Relaxed structures: Pm-3m RuAl(111) on I4/mmm Pa(110)

4 cells of RuAl(111) on 7 of Pa(110), with [1-10] along [1-1-5]; the film is strained by +0.3% and −0.1% in the plane and +0.2% along its normal. The learned potential PET-MAD placed the film on the substrate, for up to three pairs of terminations. DFT then relaxed up to 6 Å on each side of the interface, with the rest of the substrate held and the rest of the film rigid, and the same atoms of each slab alone.

The interface (28 Al, 35 Pa and 28 Ru atoms), relaxed in r2SCAN+rVV10:
91
Lattice="-7.9508 2.7655 0 -6.3606 -5.531 0 0 0 38.4" pbc="T T F"
Pa -11.13 -2.767 7.063
Pa -7.949 -2.767 7.063
Pa -4.769 -2.767 7.063
Pa -9.54 -0.001 7.063
Pa -6.359 -0.001 7.063
Pa -3.179 -0.001 7.063
Pa -7.95 2.764 7.063
Pa -12.72 -2.771 9.826
Pa -9.54 -2.771 9.826
Pa -6.36 -2.771 9.826
Pa -11.13 -0.005 9.826
Pa -7.95 -0.005 9.826
Pa -4.769 -0.005 9.826
Pa -1.589 -0.005 9.826
Pa -11.131 -2.765 12.588
Pa -7.951 -2.766 12.588
Pa -4.771 -2.766 12.588
Pa -9.541 0 12.588
Pa -6.361 0 12.588
Pa -3.18 0 12.588
Pa 0 0 12.588
Pa -3.285 -2.745 15.162
Pa -6.293 -2.811 15.313
Pa -7.943 0.048 15.317
Pa -9.55 -2.807 15.419
Pa -12.629 -2.739 15.484
Pa -1.619 0.014 15.461
Pa -4.761 -0.004 15.604
Pa -9.93 0.001 17.567
Pa -7.531 -2.063 17.734
Pa -7.931 2.69 17.871
Pa -5.264 -3.224 18.835
Pa -10.114 -2.499 18.955
Pa -2.843 -0.5 19.034
Pa -6.432 0.472 18.978
Ru -8.915 0.138 20.038
Ru -8.108 -4.012 20.077
Ru -12.208 -2.657 20.21
Ru -4.937 -1.215 20.378
Al -7.394 -1.735 21.098
Al -8.181 2.43 21.113
Al -11.228 -0.318 21.179
Al -4.178 1.09 21.28
Ru -5.72 -3.541 21.852
Ru -9.729 -2.173 21.852
Ru -2.559 -0.765 21.88
Ru -6.565 0.582 21.868
Al -8.119 -4.002 22.818
Al -8.931 0.136 22.814
Al -12.108 -2.623 22.873
Al -4.949 -1.252 22.943
Ru -7.344 -1.71 23.644
Ru -8.128 2.443 23.643
Ru -11.299 -0.322 23.673
Ru -4.15 1.061 23.707
Al -5.746 -3.55 24.508
Al -9.721 -2.162 24.521
Al -2.556 -0.791 24.533
Al -6.548 0.595 24.527
Ru -8.133 -4.012 25.389
Ru -12.115 -2.628 25.406
Ru -4.957 -1.25 25.427
Ru -8.927 0.132 25.39
Al -7.326 -1.707 26.259
Al -11.301 -0.324 26.259
Al -4.146 1.059 26.259
Al -8.121 2.441 26.259
Ru -5.735 -3.551 27.11
Ru -9.71 -2.168 27.11
Ru -2.554 -0.785 27.11
Ru -6.53 0.597 27.11
Al -8.12 -4.012 27.974
Al -12.096 -2.629 27.974
Al -4.94 -1.246 27.974
Al -8.915 0.136 27.974
Ru -7.325 -1.708 28.813
Ru -11.301 -0.325 28.813
Ru -4.145 1.058 28.813
Ru -8.12 2.44 28.813
Al -5.734 -3.551 29.669
Al -9.71 -2.168 29.669
Al -2.554 -0.785 29.669
Al -6.529 0.598 29.669
Ru -8.119 -4.012 30.579
Ru -12.094 -2.63 30.579
Ru -4.938 -1.247 30.579
Ru -8.914 0.136 30.579
Al -7.324 -1.709 31.284
Al -11.3 -0.326 31.284
Al -4.144 1.057 31.284
Al -8.12 2.44 31.284

The strained slab of Pm-3m RuAl(111) alone (28 Al and 28 Ru atoms), relaxed in r2SCAN+rVV10:
56
Lattice="-7.9508 2.7655 0 -6.3606 -5.531 0 0 0 24" pbc="T T F"
Ru -7.725 -4.144 6.534
Ru -11.703 -2.764 6.53
Ru -4.543 -1.385 6.533
Ru -8.523 0.005 6.529
Al -6.956 -1.842 7.271
Al -10.929 -0.469 7.273
Al -3.777 0.917 7.271
Al -7.75 2.3 7.272
Ru -5.38 -3.693 8.05
Ru -9.352 -2.315 8.053
Ru -2.199 -0.93 8.051
Ru -6.173 0.455 8.054
Al -7.778 -4.161 8.985
Al -11.754 -2.775 8.982
Al -4.598 -1.393 8.984
Al -8.573 -0.012 8.982
Ru -6.988 -1.856 9.823
Ru -10.963 -0.473 9.822
Ru -3.808 0.91 9.823
Ru -7.783 2.292 9.823
Al -5.407 -3.702 10.658
Al -9.383 -2.319 10.659
Al -2.227 -0.936 10.658
Al -6.202 0.446 10.659
Ru -7.792 -4.163 11.512
Ru -11.768 -2.78 11.512
Ru -4.612 -1.397 11.512
Ru -8.587 -0.015 11.511
Al -6.994 -1.858 12.396
Al -10.969 -0.475 12.396
Al -3.814 0.908 12.396
Al -7.789 2.291 12.396
Ru -5.403 -3.702 13.248
Ru -9.378 -2.319 13.248
Ru -2.222 -0.936 13.248
Ru -6.198 0.447 13.248
Al -7.788 -4.163 14.112
Al -11.764 -2.78 14.112
Al -4.608 -1.397 14.112
Al -8.583 -0.015 14.112
Ru -6.993 -1.859 14.951
Ru -10.969 -0.476 14.951
Ru -3.813 0.907 14.951
Ru -7.788 2.289 14.951
Al -5.402 -3.702 15.807
Al -9.377 -2.319 15.807
Al -2.222 -0.936 15.807
Al -6.197 0.447 15.807
Ru -7.787 -4.163 16.716
Ru -11.762 -2.781 16.716
Ru -4.606 -1.398 16.716
Ru -8.582 -0.015 16.716
Al -6.992 -1.86 17.422
Al -10.968 -0.477 17.422
Al -3.812 0.906 17.422
Al -7.787 2.289 17.422
